Relaxed structures: Fm-3m CsF(110) on R3m CsGeI3(11-20)

2 cells of CsF(110) on 1 of CsGeI3(11-20), with [001] along [1-10-1]; the film is strained by +2.0% and −0.9% in the plane and −0.6% along its normal. The learned potential PET-MAD placed the film on the substrate, for up to three pairs of terminations. DFT then relaxed up to 6 Å on each side of the interface, with the rest of the substrate held and the rest of the film rigid, and the same atoms of each slab alone.

The interface (24 Cs, 18 F, 6 Ge and 18 I atoms), relaxed in r2SCAN+rVV10:
66
Lattice="5.9553 0 0 0.2331 8.5009 0 0 0 57.6" pbc="T T F"
I 3.172 2.799 6.993
Ge 3.184 0.594 8.584
I 5.899 0.033 8.669
Cs 0.163 4.217 9.148
I 3.145 6.309 10.899
I 3.036 1.965 10.964
I 6.019 4.215 13.005
Ge 3.276 4.501 13.005
Cs 6.187 8.499 13.005
I 3.01 2.07 15.109
I 3.126 6.321 15.071
Ge 3.16 0.25 17.175
Cs 6.07 4.248 17.175
I 6.135 8.465 17.175
I 3.01 2.07 19.241
I 3.126 6.321 19.278
I 6.019 4.215 21.344
Ge 3.276 4.501 21.344
Cs 6.187 8.499 21.344
I 3.01 2.07 23.448
I 3.126 6.321 23.41
Ge 3.16 0.25 25.514
Cs 6.07 4.248 25.514
I 6.135 8.465 25.514
I 3.045 2.059 27.613
I 3.137 6.186 27.593
Cs 0.28 8.46 29.29
I 6.035 4.401 29.915
Ge 3.254 4.951 30.062
I 3.292 7.198 31.536
Cs 0.072 0.661 33.814
Cs 0.234 4.881 33.81
F 3.038 0.637 33.93
F 3.211 4.748 33.947
F 0.264 7.038 35.744
F 0.148 2.735 35.776
Cs 3.241 6.958 35.815
Cs 3.124 2.713 35.885
Cs 0.194 4.865 37.943
Cs 0.09 0.603 37.957
F 3.067 0.573 38.003
F 3.168 4.868 38
F 0.141 2.73 40.035
Cs 3.118 2.73 40.035
F 0.257 6.981 40.035
Cs 3.235 6.981 40.035
Cs 0.082 0.605 42.127
F 3.06 0.605 42.127
Cs 0.199 4.855 42.127
F 3.177 4.855 42.127
F 0.141 2.73 44.219
Cs 3.118 2.73 44.219
F 0.257 6.981 44.219
Cs 3.235 6.981 44.219
Cs 0.071 0.603 46.342
F 3.048 0.608 46.276
Cs 0.188 4.853 46.342
F 3.164 4.859 46.276
Cs 3.123 2.734 48.424
Cs 3.239 6.985 48.424
F 0.137 2.729 48.585
F 0.254 6.98 48.585
F 3.055 0.612 50.33
F 3.171 4.863 50.33
Cs 0.082 0.601 50.528
Cs 0.199 4.852 50.528

The strained slab of Fm-3m CsF(110) alone (18 Cs and 18 F atoms), relaxed in r2SCAN+rVV10:
36
Lattice="5.9553 0 0 0.2331 8.5009 0 0 0 30.24" pbc="T T F"
Cs 0.051 0.617 6.772
Cs 0.178 4.867 6.774
F 3.018 0.614 6.929
F 3.151 4.863 6.932
F 0.12 2.741 8.702
F 0.231 6.993 8.702
Cs 3.099 2.736 8.836
Cs 3.21 6.989 8.835
Cs 0.076 0.614 10.931
Cs 0.182 4.865 10.932
F 3.053 0.614 10.989
F 3.157 4.865 10.988
F 0.136 2.74 13.038
Cs 3.114 2.74 13.038
F 0.253 6.99 13.038
Cs 3.23 6.99 13.038
Cs 0.078 0.615 15.13
F 3.055 0.615 15.13
Cs 0.194 4.865 15.13
F 3.172 4.865 15.13
F 0.136 2.74 17.221
Cs 3.114 2.74 17.221
F 0.253 6.99 17.221
Cs 3.23 6.99 17.221
Cs 0.067 0.612 19.344
F 3.043 0.618 19.279
Cs 0.183 4.863 19.344
F 3.16 4.869 19.279
Cs 3.118 2.744 21.427
Cs 3.235 6.994 21.427
F 0.133 2.739 21.588
F 0.249 6.989 21.588
F 3.05 0.622 23.333
F 3.167 4.872 23.333
Cs 0.078 0.611 23.531
Cs 0.194 4.861 23.531
